Relaxed structures: Fm-3m Al(111) on Ibam Ba2ZnBi2(010)

15 cells of Al(111) on 2 of Ba2ZnBi2(010), with [13-4] along [101]; the film is strained by +0.9% and −0.1% in the plane and −0.2% along its normal. The learned potential PET-MAD placed the film on the substrate, for up to three pairs of terminations. DFT then relaxed up to 6 Å on each side of the interface, with the rest of the substrate held and the rest of the film rigid, and the same atoms of each slab alone.

The interface (Al90Ba32Bi32Zn16), relaxed in r2SCAN+rVV10:
170
Lattice="7.094 7.3039 0 -7.094 7.3039 0 0 0 53.76" pbc="T T F"
Ba 0.004 1.566 6.923
Ba -3.549 5.75 6.92
Ba 3.545 5.75 6.92
Ba 0.004 8.87 6.923
Bi -0.001 5.175 7.177
Bi -3.544 9.451 7.176
Bi 3.55 9.451 7.176
Bi -0.001 12.478 7.177
Zn -1.774 3.657 8.831
Zn 1.774 3.661 8.833
Zn -1.774 10.961 8.831
Zn 1.774 10.964 8.833
Bi 0.003 2.123 10.429
Bi -3.546 5.183 10.429
Bi 3.547 5.183 10.429
Bi 0.003 9.427 10.429
Ba 0 5.791 10.784
Ba -3.547 8.817 10.784
Ba 3.547 8.817 10.784
Ba 0 13.095 10.784
Ba 0 2.139 14.082
Ba -3.547 5.165 14.082
Ba 3.547 5.165 14.082
Ba 0 9.443 14.082
Bi 0 5.776 14.407
Bi -3.547 8.831 14.407
Bi 3.547 8.831 14.407
Bi 0 13.08 14.407
Zn -5.321 7.304 16.03
Zn -1.774 7.304 16.03
Zn 1.774 7.304 16.03
Zn 5.321 7.304 16.03
Bi 0 1.528 17.653
Bi -3.547 5.776 17.653
Bi 3.547 5.776 17.653
Bi 0 8.831 17.653
Ba 0 5.165 17.978
Ba -3.547 9.443 17.978
Ba 3.547 9.443 17.978
Ba 0 12.469 17.978
Ba 0 1.513 21.276
Ba -3.547 5.791 21.276
Ba 3.547 5.791 21.276
Ba 0 8.817 21.276
Bi 0 5.179 21.6
Bi -3.547 9.428 21.6
Bi 3.547 9.428 21.6
Bi 0 12.483 21.6
Zn -1.774 3.652 23.223
Zn 1.774 3.652 23.223
Zn -1.774 10.956 23.223
Zn 1.774 10.956 23.223
Bi 0 2.124 24.846
Bi -3.547 5.179 24.846
Bi 3.547 5.179 24.846
Bi 0 9.428 24.846
Ba 0 5.791 25.171
Ba -3.547 8.817 25.171
Ba 3.547 8.817 25.171
Ba 0 13.095 25.171
Ba -0.007 2.122 28.431
Ba -3.539 5.17 28.449
Ba 3.525 5.17 28.447
Ba -0.009 9.432 28.465
Bi -0.008 5.751 28.754
Bi -3.55 8.836 28.774
Bi 3.533 8.836 28.777
Bi -0.007 13.061 28.793
Zn -5.31 7.297 30.397
Zn -1.751 7.295 30.408
Zn 1.733 7.295 30.407
Zn 5.295 7.297 30.396
Bi -0.007 1.546 31.966
Bi -3.523 5.75 32.037
Bi 3.509 5.749 32.029
Bi -0.012 8.819 32.103
Ba -0.007 5.132 32.321
Ba -3.541 9.412 32.335
Ba 3.523 9.41 32.338
Ba -0.009 12.488 32.348
Al 0.025 1.318 34.87
Al -2.833 6.2 34.922
Al 2.881 6.201 34.912
Al -1.39 8.631 35.258
Al 1.446 8.63 35.291
Al -1.418 3.734 35.373
Al 1.465 3.736 35.368
Al -2.774 11.109 35.426
Al 2.827 11.11 35.434
Al -5.651 6.223 35.46
Al 0.026 6.224 35.52
Al 5.7 6.224 35.47
Al -4.239 8.604 35.532
Al 4.291 8.603 35.529
Al 0.028 11.05 35.495
Al -1.371 2.155 37.724
Al 1.423 2.156 37.723
Al -2.8 4.608 37.702
Al 0.025 4.587 37.732
Al 2.853 4.608 37.699
Al -4.223 7.003 37.749
Al -1.435 7.033 37.703
Al 1.485 7.031 37.708
Al 0.025 9.43 37.72
Al -2.793 9.46 37.739
Al 2.848 9.46 37.743
Al 0.027 14.351 37.736
Al 4.274 7.003 37.75
Al -1.389 11.889 37.758
Al 1.441 11.889 37.758
Al -2.811 2.958 40.027
Al 0.026 2.958 40.027
Al 2.864 2.958 40.027
Al -4.23 5.393 40.027
Al -1.392 5.393 40.027
Al 1.445 5.393 40.027
Al 4.283 5.393 40.027
Al -5.649 7.827 40.027
Al -2.811 7.827 40.027
Al 0.026 7.827 40.027
Al 2.864 7.827 40.027
Al 5.702 7.827 40.027
Al -1.392 10.262 40.027
Al 1.445 10.262 40.027
Al 0.026 12.696 40.027
Al 0.026 1.335 42.32
Al -1.392 3.769 42.32
Al 1.445 3.769 42.32
Al -5.649 6.204 42.32
Al -2.811 6.204 42.32
Al 0.026 6.204 42.32
Al 2.864 6.204 42.32
Al 5.702 6.204 42.32
Al -4.23 8.639 42.32
Al -1.392 8.639 42.32
Al 1.445 8.639 42.32
Al 4.283 8.639 42.32
Al -2.811 11.073 42.32
Al 0.026 11.073 42.32
Al 2.864 11.073 42.32
Al -1.39 2.14 44.609
Al 1.448 2.14 44.609
Al -2.808 4.575 44.609
Al 0.029 4.575 44.609
Al 2.867 4.575 44.609
Al -4.227 7.01 44.609
Al -1.39 7.01 44.609
Al 1.448 7.01 44.609
Al 4.286 7.01 44.609
Al -2.808 9.444 44.609
Al 0.029 9.444 44.609
Al 2.867 9.444 44.609
Al -1.39 11.879 44.609
Al 1.448 11.879 44.609
Al 0.029 14.313 44.609
Al -2.81 2.951 46.922
Al 0.028 2.951 46.922
Al 2.865 2.951 46.922
Al -4.229 5.386 46.922
Al -1.391 5.385 46.922
Al 1.446 5.386 46.922
Al 4.284 5.385 46.922
Al -5.648 7.82 46.922
Al -2.81 7.82 46.922
Al 0.028 7.82 46.922
Al 2.865 7.82 46.922
Al 5.703 7.82 46.922
Al -1.391 10.255 46.922
Al 1.446 10.255 46.922
Al 0.028 12.689 46.922

The strained slab of Fm-3m Al(111) alone (Al90), relaxed in r2SCAN+rVV10:
90
Lattice="7.094 7.3039 0 -7.094 7.3039 0 0 0 25.6" pbc="T T F"
Al 0.032 1.352 7.026
Al -1.387 3.787 7.026
Al 1.451 3.787 7.026
Al -5.643 6.221 7.026
Al -2.806 6.221 7.026
Al 0.032 6.221 7.026
Al 2.869 6.221 7.026
Al 5.707 6.221 7.026
Al -4.225 8.656 7.026
Al -1.387 8.656 7.026
Al 1.451 8.656 7.026
Al 4.288 8.656 7.026
Al -2.806 11.091 7.026
Al 0.032 11.091 7.026
Al 2.869 11.091 7.026
Al -1.387 2.168 9.37
Al 1.45 2.168 9.37
Al -2.806 4.603 9.37
Al 0.032 4.603 9.37
Al 2.869 4.603 9.37
Al -4.225 7.037 9.37
Al -1.387 7.037 9.37
Al 1.45 7.037 9.37
Al 4.288 7.037 9.37
Al -2.806 9.472 9.37
Al 0.032 9.472 9.37
Al 2.869 9.472 9.37
Al -1.387 11.907 9.37
Al 1.45 11.907 9.37
Al 0.032 14.341 9.37
Al -2.806 2.974 11.653
Al 0.032 2.974 11.653
Al 2.869 2.974 11.653
Al -4.224 5.408 11.653
Al -1.387 5.408 11.653
Al 1.451 5.408 11.653
Al 4.288 5.408 11.653
Al -5.643 7.843 11.653
Al -2.806 7.843 11.653
Al 0.032 7.843 11.653
Al 2.869 7.843 11.653
Al 5.707 7.843 11.653
Al -1.387 10.278 11.653
Al 1.451 10.278 11.653
Al 0.032 12.712 11.653
Al 0.032 1.351 13.946
Al -1.387 3.785 13.946
Al 1.451 3.785 13.946
Al -5.643 6.22 13.946
Al -2.806 6.22 13.946
Al 0.032 6.22 13.946
Al 2.87 6.22 13.946
Al 5.707 6.22 13.946
Al -4.224 8.655 13.946
Al -1.387 8.655 13.946
Al 1.451 8.655 13.946
Al 4.288 8.655 13.946
Al -2.806 11.089 13.946
Al 0.032 11.089 13.946
Al 2.869 11.089 13.946
Al -1.384 2.156 16.235
Al 1.454 2.156 16.235
Al -2.803 4.591 16.235
Al 0.035 4.591 16.235
Al 2.872 4.591 16.235
Al -4.222 7.025 16.235
Al -1.384 7.025 16.235
Al 1.454 7.025 16.235
Al 4.291 7.025 16.235
Al -2.803 9.46 16.235
Al 0.035 9.46 16.235
Al 2.872 9.46 16.235
Al -1.384 11.895 16.235
Al 1.454 11.895 16.235
Al 0.035 14.329 16.235
Al -2.804 2.967 18.549
Al 0.033 2.967 18.549
Al 2.871 2.967 18.549
Al -4.223 5.401 18.549
Al -1.386 5.401 18.549
Al 1.452 5.401 18.549
Al 4.29 5.401 18.549
Al -5.642 7.836 18.549
Al -2.804 7.836 18.549
Al 0.033 7.836 18.549
Al 2.871 7.836 18.549
Al 5.708 7.836 18.549
Al -1.386 10.271 18.549
Al 1.452 10.271 18.549
Al 0.033 12.705 18.549
